Relaxed structures from a DFT study of Si substituting for Ni at the coincidence interface of NiAl(110) with Ta-terminated WC-type TaN(0001)

They can include metastable forms and reference structures, such as a clean host or a free molecule. Learned potentials proposed many of the starting structures, and made any amorphous part.

A periodic cell (Al78N60Ni77SiTa80), relaxed in r2SCAN with the first 66 atoms held:
296
Lattice="-8.5906 8.0993 0 -5.7271 -12.149 0 -0.0582 0.4346 23.472" pbc="T T T"
Ni -6.718 -8.091 0.208
Ni -8.602 -3.862 0.227
Ni -9.191 -7.837 0.317
Ni -6.102 -4.305 0.259
Ni -3.56 -4.176 0.258
Ni -12.082 -3.805 0.308
Ni -11.728 -0.152 0.332
Ni -0.564 -0.095 0.284
Ni -8.913 0.208 0.302
Ni -9.167 4.173 0.252
Ni -5.968 4.305 0.345
Al -4.942 -9.923 0.364
Al -4.818 -6.424 0.356
Al -10.448 -5.653 0.384
Al -2.179 -2.166 0.442
Al -10.343 -2.115 0.378
Al -7.555 -1.764 0.414
Al -1.997 1.885 0.4
Al -10.459 2.085 0.374
Al -7.443 2.376 0.408
Al -7.668 6.096 0.378
Al -4.993 -2.033 0.492
Ni -3.462 -0.178 0.512
Ni -6.156 0.343 0.475
Al -4.598 2.141 0.517
Al -7.687 -6.005 0.758
N -4.347 -6.405 20.047
N -5.057 -9.253 20.054
N -7.192 -7.238 20.104
N -9.377 -5.212 20.108
N -6.496 -4.389 20.088
N -3.619 -3.574 20.053
N -11.529 -3.186 20.069
N -8.662 -2.391 20.101
N -5.774 -1.571 20.094
N -2.891 -0.736 20.09
N -10.801 -0.348 20.075
N -7.946 0.446 20.101
N -5.075 1.257 20.11
N -2.199 2.089 20.079
N -10.095 2.502 20.054
N -7.24 3.281 20.074
N -4.354 4.089 20.077
N -9.35 5.323 20.077
N -6.504 6.116 20.08
N -8.64 8.171 20.066
Ta -6.258 -10.439 21.516
Ta -8.389 -8.433 21.543
Ta -5.473 -7.631 21.539
Ta -10.57 -6.49 21.504
Ta -4.807 -4.744 21.475
Ta -12.706 -4.4 21.525
Ta -6.971 -2.798 21.55
Ta -4.045 -1.955 21.532
Ta -12.017 -1.556 21.528
Ta -1.183 -1.141 21.531
Ta -9.159 -0.771 21.541
Ta -11.3 1.288 21.519
Ta -8.502 2.066 21.524
Ta -5.632 2.887 21.543
Ta -10.563 4.123 21.522
Ta -7.689 4.861 21.549
Ta -7.681 -5.612 21.599
Ta -9.924 -3.611 21.555
Ta -6.274 0.002 21.598
Ta -3.388 0.92 21.597
Ni -3.38 -6.096 2.347
Ni -11.927 -1.967 2.341
Ni -6.299 -10.108 2.403
Al -4.817 -8.111 2.395
Ni -11.882 -5.933 2.376
Al -13.403 -3.985 2.358
Al -4.806 -4.043 2.411
Al -1.96 -4.035 2.373
Al -10.442 -3.917 2.407
Ni -8.965 -1.919 2.43
Al -1.952 -0.005 2.424
Al -10.434 0.06 2.371
Al -7.601 0.137 2.447
Ni -9.012 2.129 2.368
Al -7.601 4.186 2.377
Ni -9.117 6.123 2.379
Al -7.693 -8.061 2.477
Ni -6.165 -6.062 2.538
Al -7.587 -3.959 2.471
Ni -3.451 -2.003 2.507
Ni -6.223 -1.924 2.541
Al -4.799 0.077 2.513
Ni -6.144 2.148 2.488
Ni -3.331 2.063 2.521
Al -4.75 4.161 2.452
Ni -9.128 -5.98 2.586
Ni -3.356 -3.955 4.418
Ni -11.936 -3.942 4.388
Al -1.908 -1.964 4.445
Al -13.374 -1.948 4.39
Al -10.48 -1.948 4.414
Ni -11.908 0.06 4.384
Ni -9.047 0.083 4.445
Ni -0.488 0.055 4.409
Al -10.489 2.102 4.383
Ni -9.054 4.124 4.382
Ni -6.187 4.119 4.44
Al -7.624 6.155 4.406
Al -7.644 -10.052 4.479
Ni -9.096 -8.003 4.523
Ni -6.217 -8.017 4.467
Al -10.541 -5.978 4.519
Al -7.641 -6 4.523
Al -4.746 -6.014 4.463
Ni -9.061 -3.982 4.498
Ni -6.209 -4.001 4.489
Al -7.642 -1.952 4.519
Al -4.799 -1.949 4.524
Ni -6.213 0.093 4.528
Ni -3.353 0.056 4.502
Al -7.627 2.119 4.461
Al -4.768 2.104 4.523
Ni -6.202 -10.006 6.426
Al -4.742 -7.997 6.437
Ni -3.314 -5.952 6.421
Al -13.37 -3.953 6.407
Ni -11.931 -1.943 6.409
Al -10.503 0.087 6.417
Al -10.467 4.148 6.414
Al -7.594 4.128 6.435
Ni -9.029 6.16 6.447
Al -7.632 -7.996 6.517
Ni -11.949 -5.955 6.524
Ni -9.093 -6.01 6.55
Ni -6.192 -5.986 6.526
Al -10.503 -3.974 6.503
Al -4.786 -3.95 6.456
Ni -9.091 -1.953 6.522
Ni -6.212 -1.925 6.536
Ni -3.32 -1.939 6.496
Al -7.646 0.083 6.518
Al -1.902 0.095 6.454
Ni -9.07 2.114 6.454
Ni -6.195 2.079 6.542
Ni -3.334 2.129 6.515
Al -7.651 -3.969 6.551
Al -4.763 0.086 6.552
Al -4.796 4.133 6.55
Ni -3.356 -3.921 8.373
Al -13.394 -1.899 8.409
Ni -0.479 0.145 8.402
Al -10.523 2.114 8.446
Ni -8.98 4.119 8.382
Al -7.607 -9.956 8.513
Ni -6.126 -7.923 8.496
Al -4.703 -5.95 8.477
Ni -12.024 -3.967 8.454
Ni -6.145 -3.936 8.54
Al -10.545 -1.989 8.497
Al -7.646 -1.931 8.521
Al -4.725 -1.885 8.546
Al -1.829 -1.899 8.483
Ni -11.873 0.061 8.454
Ni -9.151 0.114 8.457
Ni -3.244 0.115 8.526
Al -7.666 2.056 8.53
Al -7.649 6.127 8.535
Ni -9.051 -7.969 8.575
Al -10.555 -6.008 8.582
Al -7.625 -5.935 8.559
Ni -6.231 0.073 8.617
Al -4.715 2.096 8.58
Ni -6.234 4.059 8.594
Ni -9.087 -3.94 8.658
Al -10.467 4.143 10.183
Ni -12.131 -2.147 10.41
Ni -6.162 -9.751 10.48
Al -4.551 -7.974 10.488
Al -13.61 -4.02 10.454
Al -4.646 -3.646 10.539
Al -1.856 0.276 10.537
Al -7.481 -7.713 10.557
Ni -5.852 -5.925 10.594
Ni -3.378 -5.791 10.564
Al -7.433 -4.187 10.593
Al -10.828 -4.142 10.556
Ni -6.404 -1.813 10.623
Al -10.545 -0.15 10.551
Al -4.651 -0.098 10.573
Al -7.786 0.272 10.577
Ni -5.975 1.904 10.63
Al -7.663 3.724 10.593
Al -4.734 4.14 10.586
Ni -9.225 -5.888 10.707
Ni -2.898 -1.84 10.701
Ni -9.545 2.015 10.716
Ni -3.18 2.266 10.664
Ni -8.955 5.874 10.705
Ni -6.425 5.971 10.705
Si -8.88 -2.205 10.856
Ta -6.297 -10.532 12.826
Ta -12 -1.52 12.838
Ta -10.565 4.101 12.815
Ta -8.501 -8.468 12.915
Ta -5.659 -7.655 12.89
Ta -10.557 -6.406 12.907
Ta -7.686 -5.679 12.901
Ta -4.873 -4.873 12.903
Ta -12.641 -4.387 12.892
Ta -9.77 -3.576 12.92
Ta -6.991 -2.784 12.921
Ta -4.197 -2.004 12.866
Ta -1.253 -1.187 12.877
Ta -9.124 -0.701 12.932
Ta -6.281 0.054 12.9
Ta -3.438 0.848 12.888
Ta -11.271 1.28 12.86
Ta -8.332 2.092 12.883
Ta -5.569 2.912 12.911
Ta -7.673 4.972 12.951
N -5.08 -9.277 14.316
N -4.363 -6.444 14.339
N -3.657 -3.597 14.311
N -11.49 -3.166 14.343
N -2.94 -0.774 14.326
N -10.803 -0.343 14.343
N -2.227 2.061 14.336
N -10.064 2.478 14.311
N -9.365 5.326 14.335
N -8.647 8.144 14.328
N -7.242 -7.256 14.372
N -9.35 -5.217 14.363
N -6.513 -4.417 14.36
N -8.641 -2.357 14.379
N -5.801 -1.572 14.363
N -7.92 0.467 14.378
N -5.077 1.267 14.353
N -7.213 3.314 14.38
N -4.368 4.116 14.38
N -6.486 6.143 14.371
Ta -6.265 -10.481 15.749
Ta -10.561 4.104 15.736
Ta -8.417 -8.458 15.783
Ta -5.551 -7.65 15.763
Ta -10.558 -6.419 15.79
Ta -7.699 -5.618 15.787
Ta -4.834 -4.811 15.763
Ta -12.704 -4.39 15.766
Ta -9.841 -3.583 15.785
Ta -6.981 -2.782 15.791
Ta -4.119 -1.975 15.761
Ta -11.992 -1.563 15.752
Ta -1.258 -1.16 15.758
Ta -9.127 -0.748 15.79
Ta -6.264 0.055 15.786
Ta -3.404 0.857 15.772
Ta -11.276 1.272 15.753
Ta -8.412 2.088 15.775
Ta -5.55 2.891 15.789
Ta -7.697 4.921 15.787
N -5.07 -9.262 17.198
N -7.22 -7.236 17.223
N -4.355 -6.428 17.198
N -9.361 -5.209 17.23
N -6.507 -4.404 17.223
N -3.635 -3.587 17.197
N -11.512 -3.181 17.212
N -8.65 -2.374 17.23
N -5.785 -1.566 17.225
N -2.922 -0.754 17.212
N -10.799 -0.348 17.208
N -7.932 0.459 17.227
N -5.069 1.264 17.229
N -2.207 2.074 17.213
N -10.084 2.49 17.197
N -7.219 3.292 17.225
N -4.356 4.097 17.227
N -9.37 5.322 17.204
N -6.502 6.133 17.22
N -8.649 8.157 17.201
Ta -6.261 -10.468 18.642
Ta -5.546 -7.632 18.648
Ta -4.83 -4.797 18.636
Ta -12.706 -4.399 18.649
Ta -11.99 -1.561 18.645
Ta -11.275 1.276 18.64
Ta -10.556 4.114 18.635
Ta -8.409 -8.45 18.665
Ta -10.558 -6.429 18.662
Ta -7.694 -5.615 18.685
Ta -9.844 -3.592 18.669
Ta -6.982 -2.779 18.672
Ta -4.11 -1.96 18.655
Ta -1.248 -1.151 18.651
Ta -9.129 -0.758 18.666
Ta -6.262 0.05 18.68
Ta -3.398 0.866 18.673
Ta -8.415 2.076 18.657
Ta -5.549 2.879 18.671
Ta -7.697 4.915 18.659

A periodic cell (Al78N60Ni77SiTa80), relaxed in r2SCAN with the first 66 atoms held:
296
Lattice="-8.5906 8.0993 0 -5.7271 -12.149 0 -0.0582 0.4346 23.472" pbc="T T T"
Ni -6.718 -8.091 0.208
Ni -8.602 -3.862 0.227
Ni -9.191 -7.837 0.317
Ni -6.102 -4.305 0.259
Ni -3.56 -4.176 0.258
Ni -12.082 -3.805 0.308
Ni -11.728 -0.152 0.332
Ni -0.564 -0.095 0.284
Ni -8.913 0.208 0.302
Ni -9.167 4.173 0.252
Ni -5.968 4.305 0.345
Al -4.942 -9.923 0.364
Al -4.818 -6.424 0.356
Al -10.448 -5.653 0.384
Al -2.179 -2.166 0.442
Al -10.343 -2.115 0.378
Al -7.555 -1.764 0.414
Al -1.997 1.885 0.4
Al -10.459 2.085 0.374
Al -7.443 2.376 0.408
Al -7.668 6.096 0.378
Al -4.993 -2.033 0.492
Ni -3.462 -0.178 0.512
Ni -6.156 0.343 0.475
Al -4.598 2.141 0.517
Al -7.687 -6.005 0.758
N -4.347 -6.405 20.047
N -5.057 -9.253 20.054
N -7.192 -7.238 20.104
N -9.377 -5.212 20.108
N -6.496 -4.389 20.088
N -3.619 -3.574 20.053
N -11.529 -3.186 20.069
N -8.662 -2.391 20.101
N -5.774 -1.571 20.094
N -2.891 -0.736 20.09
N -10.801 -0.348 20.075
N -7.946 0.446 20.101
N -5.075 1.257 20.11
N -2.199 2.089 20.079
N -10.095 2.502 20.054
N -7.24 3.281 20.074
N -4.354 4.089 20.077
N -9.35 5.323 20.077
N -6.504 6.116 20.08
N -8.64 8.171 20.066
Ta -6.258 -10.439 21.516
Ta -8.389 -8.433 21.543
Ta -5.473 -7.631 21.539
Ta -10.57 -6.49 21.504
Ta -4.807 -4.744 21.475
Ta -12.706 -4.4 21.525
Ta -6.971 -2.798 21.55
Ta -4.045 -1.955 21.532
Ta -12.017 -1.556 21.528
Ta -1.183 -1.141 21.531
Ta -9.159 -0.771 21.541
Ta -11.3 1.288 21.519
Ta -8.502 2.066 21.524
Ta -5.632 2.887 21.543
Ta -10.563 4.123 21.522
Ta -7.689 4.861 21.549
Ta -7.681 -5.612 21.599
Ta -9.924 -3.611 21.555
Ta -6.274 0.002 21.598
Ta -3.388 0.92 21.597
Ni -3.381 -6.095 2.347
Ni -11.928 -1.966 2.343
Ni -6.309 -10.103 2.403
Al -4.82 -8.11 2.391
Ni -11.886 -5.931 2.378
Al -13.41 -3.982 2.35
Al -4.808 -4.044 2.412
Al -1.97 -4.034 2.376
Al -10.443 -3.914 2.394
Ni -8.965 -1.918 2.431
Al -1.971 -0.004 2.411
Al -10.435 0.062 2.372
Ni -9.02 2.131 2.377
Al -7.609 4.187 2.373
Al -4.754 4.163 2.45
Ni -9.129 6.122 2.381
Al -7.7 -8.058 2.476
Ni -6.167 -6.064 2.538
Al -7.578 -3.956 2.458
Ni -3.463 -2.004 2.512
Ni -6.222 -1.918 2.543
Al -7.606 0.14 2.452
Al -4.804 0.081 2.519
Ni -3.34 2.069 2.523
Ni -6.152 2.157 2.5
Ni -9.132 -5.978 2.579
Al -4.783 -10.042 4.384
Ni -11.933 -3.95 4.37
Ni -9.045 -3.972 4.448
Ni -3.371 -3.955 4.428
Al -10.494 -1.941 4.418
Ni -11.914 0.068 4.377
Ni -0.535 0.059 4.364
Al -10.499 2.107 4.396
Ni -9.063 4.137 4.38
Ni -6.199 4.105 4.435
Al -7.636 6.149 4.395
Al -7.656 -10.044 4.48
Ni -9.108 -8.002 4.521
Ni -6.221 -8.02 4.46
Al -10.544 -5.985 4.516
Al -7.653 -6 4.524
Al -4.755 -6.01 4.466
Ni -6.218 -4.001 4.489
Al -1.924 -1.966 4.452
Al -7.641 -1.941 4.52
Al -4.814 -1.943 4.543
Ni -9.061 0.085 4.46
Ni -6.221 0.102 4.541
Ni -3.359 0.058 4.511
Al -7.644 2.117 4.472
Al -4.772 2.102 4.532
Al -13.437 -3.957 6.282
Ni -6.207 -10.004 6.422
Al -4.754 -7.986 6.423
Ni -3.336 -5.949 6.437
Al -10.477 -3.967 6.421
Al -10.513 0.087 6.431
Al -10.491 4.148 6.427
Al -7.615 4.122 6.444
Al -7.651 -7.987 6.51
Ni -11.976 -5.957 6.517
Ni -6.212 -5.983 6.522
Al -7.65 -3.96 6.539
Al -4.811 -3.938 6.47
Ni -11.954 -1.99 6.473
Ni -9.089 -1.951 6.504
Ni -3.323 -1.929 6.509
Al -7.665 0.087 6.541
Al -1.902 0.096 6.471
Ni -9.086 2.12 6.468
Ni -3.332 2.125 6.525
Al -4.802 4.134 6.549
Ni -9.03 6.152 6.459
Ni -9.121 -5.983 6.58
Ni -6.247 -1.916 6.579
Al -4.776 0.088 6.56
Ni -6.208 2.089 6.551
Al -4.875 -9.853 8.421
Si -12.118 -3.878 8.426
Ni -3.397 -3.904 8.388
Ni -11.903 0.093 8.433
Ni -0.354 0.149 8.397
Ni -9.026 4.083 8.4
Al -7.606 -9.966 8.518
Ni -6.187 -7.876 8.489
Al -4.746 -5.919 8.495
Al -10.465 -1.915 8.492
Al -1.835 -1.882 8.492
Ni -9.148 0.097 8.531
Ni -3.252 0.124 8.531
Al -10.552 2.11 8.465
Al -7.677 2.052 8.549
Ni -9.04 -7.987 8.583
Al -10.561 -6.05 8.588
Al -7.639 -5.906 8.582
Ni -9.118 -3.966 8.566
Ni -6.188 -3.891 8.581
Al -7.687 -1.931 8.598
Al -4.74 -1.866 8.559
Ni -6.233 0.084 8.617
Al -4.727 2.1 8.584
Ni -6.247 4.064 8.589
Al -7.687 6.051 8.57
Al -10.528 4.155 10.193
Ni -12.049 -2.197 10.305
Ni -6.145 -9.737 10.5
Al -4.591 -7.925 10.465
Al -1.871 0.283 10.536
Al -7.472 -7.716 10.562
Ni -5.974 -5.806 10.597
Ni -3.456 -5.759 10.606
Al -10.798 -4.197 10.574
Al -13.664 -4.015 10.562
Al -7.68 -4.011 10.585
Al -4.729 -3.605 10.57
Al -10.591 -0.113 10.555
Al -4.649 -0.073 10.581
Al -7.825 0.228 10.592
Ni -6.017 1.896 10.627
Al -7.691 3.721 10.604
Al -4.747 4.122 10.587
Ni -9.206 -5.928 10.693
Ni -9.195 -2.119 10.67
Ni -6.385 -1.759 10.658
Ni -2.909 -1.827 10.706
Ni -9.591 2.055 10.74
Ni -3.19 2.261 10.66
Ni -8.978 5.86 10.709
Ni -6.442 5.936 10.738
Ta -6.29 -10.534 12.84
Ta -11.979 -1.536 12.791
Ta -10.549 4.104 12.822
Ta -8.497 -8.465 12.912
Ta -5.635 -7.656 12.891
Ta -10.548 -6.412 12.91
Ta -7.677 -5.673 12.886
Ta -4.845 -4.878 12.917
Ta -12.618 -4.398 12.908
Ta -9.756 -3.571 12.916
Ta -6.97 -2.781 12.91
Ta -4.188 -1.995 12.872
Ta -1.246 -1.18 12.883
Ta -9.112 -0.726 12.907
Ta -6.277 0.062 12.903
Ta -3.432 0.852 12.895
Ta -11.255 1.277 12.871
Ta -8.332 2.085 12.887
Ta -5.568 2.91 12.912
Ta -7.669 4.968 12.961
N -5.071 -9.279 14.313
N -4.353 -6.447 14.347
N -3.649 -3.596 14.317
N -11.473 -3.172 14.34
N -2.933 -0.772 14.332
N -10.791 -0.351 14.329
N -2.219 2.064 14.34
N -10.056 2.476 14.315
N -9.359 5.327 14.341
N -8.637 8.143 14.337
N -7.236 -7.253 14.364
N -9.34 -5.212 14.36
N -6.5 -4.418 14.354
N -8.632 -2.362 14.367
N -5.796 -1.569 14.363
N -7.914 0.462 14.372
N -5.07 1.271 14.36
N -7.207 3.31 14.385
N -4.362 4.117 14.382
N -6.476 6.137 14.379
Ta -11.985 -1.565 15.742
Ta -10.556 4.103 15.74
Ta -6.258 -10.48 15.752
Ta -8.41 -8.457 15.782
Ta -5.545 -7.652 15.761
Ta -10.55 -6.419 15.791
Ta -7.69 -5.619 15.783
Ta -4.827 -4.812 15.766
Ta -12.698 -4.391 15.771
Ta -9.832 -3.585 15.78
Ta -6.973 -2.783 15.785
Ta -4.113 -1.974 15.764
Ta -1.252 -1.16 15.763
Ta -9.121 -0.751 15.779
Ta -6.259 0.055 15.787
Ta -3.398 0.859 15.776
Ta -11.269 1.267 15.754
Ta -8.407 2.084 15.776
Ta -5.544 2.891 15.791
Ta -7.692 4.919 15.791
N -5.063 -9.262 17.197
N -7.215 -7.236 17.222
N -4.35 -6.43 17.199
N -9.355 -5.21 17.229
N -6.502 -4.405 17.221
N -3.63 -3.587 17.198
N -11.507 -3.181 17.209
N -8.644 -2.375 17.226
N -5.781 -1.566 17.224
N -2.918 -0.753 17.214
N -10.795 -0.352 17.203
N -7.929 0.457 17.225
N -5.065 1.264 17.231
N -2.202 2.075 17.214
N -10.08 2.488 17.198
N -7.215 3.29 17.227
N -4.351 4.097 17.228
N -9.366 5.321 17.207
N -6.497 6.133 17.222
N -8.644 8.156 17.203
Ta -6.258 -10.468 18.643
Ta -5.543 -7.633 18.647
Ta -4.828 -4.798 18.637
Ta -11.988 -1.561 18.643
Ta -11.273 1.275 18.639
Ta -10.554 4.113 18.637
Ta -8.406 -8.449 18.665
Ta -10.556 -6.429 18.662
Ta -7.692 -5.615 18.683
Ta -12.703 -4.399 18.65
Ta -9.841 -3.592 18.667
Ta -6.979 -2.779 18.67
Ta -4.109 -1.96 18.657
Ta -1.246 -1.151 18.653
Ta -9.127 -0.759 18.664
Ta -6.26 0.05 18.68
Ta -3.395 0.867 18.674
Ta -8.413 2.075 18.657
Ta -5.547 2.879 18.672
Ta -7.695 4.914 18.66

A slab (Al78N60Ni77SiTa80), relaxed in r2SCAN with the first 66 atoms held:
296
Lattice="-8.5906 8.0993 0 -5.7271 -12.149 0 0 0 34.22" pbc="T T F"
N -5.776 -12.077 13.678
N -7.926 -10.06 13.691
N -5.057 -9.253 13.666
N -7.192 -7.238 13.715
N -4.347 -6.405 13.658
N -9.377 -5.212 13.719
N -6.496 -4.389 13.7
N -3.619 -3.574 13.664
N -11.529 -3.186 13.681
N -8.662 -2.391 13.712
N -5.774 -1.571 13.706
N -2.891 -0.736 13.701
N -10.801 -0.348 13.687
N -7.946 0.446 13.712
N -5.075 1.257 13.721
N -10.095 2.502 13.665
N -7.24 3.281 13.685
N -4.354 4.089 13.689
N -9.35 5.323 13.689
N -6.504 6.116 13.692
Ta -6.258 -10.439 15.127
Ta -10.57 -6.49 15.116
Ta -4.807 -4.744 15.087
Ta -12.706 -4.4 15.136
Ta -1.972 -3.976 15.134
Ta -4.045 -1.955 15.143
Ta -12.017 -1.556 15.139
Ta -1.183 -1.141 15.142
Ta -11.3 1.288 15.13
Ta -8.502 2.066 15.136
Ta -8.389 -8.433 15.154
Ta -5.473 -7.631 15.151
Ta -7.681 -5.612 15.211
Ta -9.924 -3.611 15.167
Ta -6.971 -2.798 15.161
Ta -9.159 -0.771 15.153
Ta -6.274 0.002 15.209
Ta -3.388 0.92 15.209
Ta -5.632 2.887 15.154
Ta -7.689 4.861 15.161
Ni -6.776 -7.657 17.292
Ni -6.16 -3.87 17.343
Ni -3.618 -3.742 17.341
Ni -8.66 -3.427 17.311
Ni -9.226 4.608 17.335
Al -5 -9.488 17.447
Ni -9.249 -7.402 17.401
Al -4.876 -5.99 17.439
Ni -12.14 -3.371 17.392
Ni -11.786 0.283 17.415
Ni -0.622 0.339 17.368
Ni -8.971 0.642 17.386
Ni -6.026 4.74 17.429
Al -7.783 -9.829 17.483
Al -10.506 -5.218 17.467
Al -10.401 -1.681 17.462
Al -2.237 -1.731 17.526
Al -7.613 -1.33 17.498
Al -10.517 2.52 17.458
Al -7.501 2.811 17.491
Al -7.726 6.531 17.461
Al -5.051 -1.598 17.575
Ni -3.52 0.257 17.595
Ni -6.215 0.777 17.558
Al -4.656 2.576 17.6
Al -7.745 -5.571 17.841
Si -3.207 -5.172 4.59
Ta -6.268 -10.471 6.501
Ta -8.407 -8.456 6.51
Ta -5.561 -7.658 6.504
Ta -10.552 -6.43 6.503
Ta -7.707 -5.609 6.511
Ta -4.883 -4.791 6.491
Ta -12.705 -4.402 6.5
Ta -1.924 -3.962 6.481
Ta -9.842 -3.593 6.508
Ta -6.988 -2.776 6.509
Ta -4.113 -1.946 6.508
Ta -11.976 -1.58 6.506
Ta -1.236 -1.151 6.508
Ta -9.118 -0.769 6.507
Ta -6.247 0.058 6.515
Ta -3.4 0.866 6.514
Ta -11.253 1.227 6.476
Ta -8.373 2.074 6.509
Ta -5.536 2.885 6.513
Ta -7.679 4.926 6.508
N -4.354 -6.428 7.948
N -10.068 2.483 7.95
N -5.782 -12.093 7.971
N -5.072 -9.261 7.968
N -7.219 -7.239 7.973
N -12.223 -6.021 7.975
N -9.363 -5.212 7.98
N -6.525 -4.395 7.977
N -3.635 -3.582 7.95
N -11.509 -3.187 7.976
N -8.645 -2.375 7.979
N -5.782 -1.559 7.976
N -2.922 -0.75 7.975
N -10.785 -0.37 7.968
N -7.922 0.459 7.974
N -5.064 1.27 7.986
N -2.205 2.079 7.979
N -7.206 3.291 7.974
N -4.351 4.103 7.978
N -9.344 5.334 7.969
Ta -6.263 -10.471 9.379
Ta -8.411 -8.448 9.387
Ta -5.547 -7.636 9.375
Ta -10.557 -6.424 9.384
Ta -7.698 -5.614 9.39
Ta -4.832 -4.8 9.367
Ta -12.703 -4.397 9.378
Ta -1.965 -3.99 9.365
Ta -9.843 -3.59 9.387
Ta -6.98 -2.776 9.388
Ta -4.114 -1.965 9.381
Ta -11.99 -1.564 9.378
Ta -1.25 -1.154 9.381
Ta -9.124 -0.754 9.385
Ta -6.26 0.057 9.394
Ta -3.398 0.869 9.392
Ta -11.272 1.272 9.364
Ta -8.407 2.08 9.379
Ta -5.544 2.89 9.39
Ta -7.69 4.916 9.381
N -5.781 -12.09 10.821
N -7.933 -10.067 10.832
N -5.068 -9.255 10.819
N -7.217 -7.229 10.834
N -4.35 -6.419 10.809
N -9.361 -5.212 10.836
N -6.505 -4.399 10.829
N -3.634 -3.583 10.813
N -11.51 -3.185 10.826
N -8.648 -2.376 10.833
N -5.783 -1.563 10.836
N -2.918 -0.749 10.832
N -10.794 -0.348 10.82
N -7.93 0.457 10.834
N -5.067 1.267 10.842
N -10.08 2.487 10.812
N -7.215 3.291 10.829
N -4.353 4.1 10.833
N -9.361 5.324 10.82
N -6.499 6.128 10.826
Ta -4.83 -4.795 12.246
Ta -1.963 -3.985 12.25
Ta -6.259 -10.466 12.26
Ta -8.408 -8.447 12.275
Ta -5.544 -7.629 12.26
Ta -10.557 -6.429 12.268
Ta -7.693 -5.613 12.293
Ta -12.704 -4.401 12.262
Ta -9.843 -3.593 12.278
Ta -6.981 -2.778 12.28
Ta -4.109 -1.958 12.27
Ta -11.988 -1.561 12.261
Ta -1.246 -1.151 12.267
Ta -9.127 -0.759 12.274
Ta -6.261 0.051 12.291
Ta -3.397 0.869 12.288
Ta -11.273 1.277 12.251
Ta -8.413 2.075 12.266
Ta -5.548 2.88 12.279
Ta -7.694 4.913 12.267
Ni -3.434 -5.667 19.438
Al -13.469 -3.558 19.446
Ni -11.997 -1.54 19.42
Ni -6.351 -9.674 19.488
Al -4.866 -7.68 19.483
Al -10.543 -7.565 19.535
Ni -11.956 -5.512 19.452
Al -4.854 -3.61 19.502
Al -2.029 -3.606 19.463
Al -10.519 -3.491 19.488
Ni -9.03 -1.501 19.508
Al -2.006 0.429 19.514
Al -10.504 0.482 19.461
Al -7.673 0.564 19.532
Ni -9.096 2.552 19.461
Al -7.682 4.611 19.461
Ni -9.188 6.551 19.456
Al -7.743 -7.63 19.557
Ni -6.2 -5.627 19.619
Al -7.639 -3.532 19.555
Ni -3.508 -1.566 19.587
Ni -6.281 -1.494 19.618
Al -4.859 0.511 19.598
Ni -3.379 2.489 19.601
Ni -6.219 2.582 19.571
Ni -9.194 -5.554 19.653
Al -4.842 -9.629 21.497
Ni -6.251 -7.589 21.541
Ni -9.134 -3.572 21.548
Ni -12.023 -3.531 21.477
Ni -3.41 -3.525 21.527
Al -10.562 -1.536 21.502
Al -1.971 -1.536 21.539
Ni -11.975 0.47 21.483
Ni -9.143 0.497 21.534
Ni -0.545 0.489 21.516
Al -10.575 2.521 21.514
Al -7.729 2.533 21.545
Ni -9.15 4.547 21.467
Ni -6.286 4.526 21.523
Al -7.713 6.572 21.492
Al -7.687 -9.624 21.572
Ni -9.141 -7.575 21.581
Al -10.618 -5.564 21.572
Al -7.682 -5.576 21.587
Al -4.782 -5.589 21.583
Ni -6.24 -3.571 21.577
Al -7.709 -1.53 21.585
Al -4.854 -1.521 21.607
Ni -6.286 0.521 21.598
Ni -3.398 0.486 21.59
Al -4.827 2.527 21.586
Al -10.593 -3.557 23.544
Al -13.427 -3.549 23.539
Al -1.962 -3.549 23.548
Al -10.578 0.497 23.549
Al -7.724 4.539 23.534
Ni -6.246 -9.61 23.567
Al -7.689 -7.591 23.568
Al -4.817 -7.591 23.553
Ni -12.035 -5.595 23.562
Ni -9.16 -5.582 23.579
Ni -6.232 -5.562 23.621
Al -7.712 -3.556 23.57
Al -4.816 -3.545 23.588
Ni -12.002 -1.529 23.553
Ni -9.162 -1.538 23.573
Ni -6.278 -1.535 23.605
Ni -3.38 -1.506 23.596
Al -7.724 0.49 23.574
Al -4.836 0.501 23.593
Al -1.954 0.511 23.572
Ni -9.167 2.511 23.592
Ni -6.286 2.511 23.574
Ni -3.396 2.542 23.583
Al -4.862 4.544 23.567
Ni -9.121 6.581 23.562
Ni -3.385 -5.563 23.653
Ni -6.253 -11.642 25.573
Al -7.696 -9.617 25.59
Al -4.841 -9.614 25.593
Ni -9.149 -7.597 25.564
Ni -6.265 -7.575 25.559
Al -10.596 -5.575 25.581
Al -7.732 -5.574 25.577
Ni -9.164 -3.558 25.561
Ni -6.28 -3.563 25.57
Ni -12.01 -3.533 25.566
Ni -3.383 -3.531 25.576
Al -10.577 -1.526 25.59
Al -7.72 -1.534 25.595
Al -4.836 -1.527 25.609
Al -1.947 -1.524 25.605
Ni -11.992 0.494 25.569
Ni -9.144 0.507 25.57
Ni -6.281 0.492 25.579
Ni -3.389 0.483 25.58
Al -7.692 2.516 25.575
Al -4.835 2.512 25.589
Ni -9.119 4.535 25.558
Ni -6.286 4.535 25.564
Al -7.701 6.573 25.589
Al -4.795 -5.568 25.704
Al -10.588 2.529 25.701
Ni -6.301 -9.634 27.507
Ni -11.993 -5.564 27.51
Ni -9.173 -5.571 27.496
Ni -6.379 -5.572 27.49
Ni -3.392 -1.598 27.524
Ni -9.133 -1.528 27.505
Ni -6.296 -1.527 27.506
Ni -12.002 -1.449 27.52
Ni -9.022 2.523 27.505
Ni -6.252 2.511 27.503
Ni -3.415 2.51 27.502
Ni -9.086 6.593 27.518
Al -4.894 -7.591 27.645
Al -4.881 -3.557 27.642
Al -1.909 -3.552 27.647
Al -10.528 0.515 27.649
Al -7.728 -7.605 27.696
Al -13.414 -3.518 27.691
Al -10.588 -3.525 27.69
Al -7.732 -3.547 27.701
Al -7.69 0.488 27.712
Al -4.824 0.469 27.688
Al -1.979 0.477 27.69
Al -4.845 4.544 27.687
Al -7.678 4.554 27.71
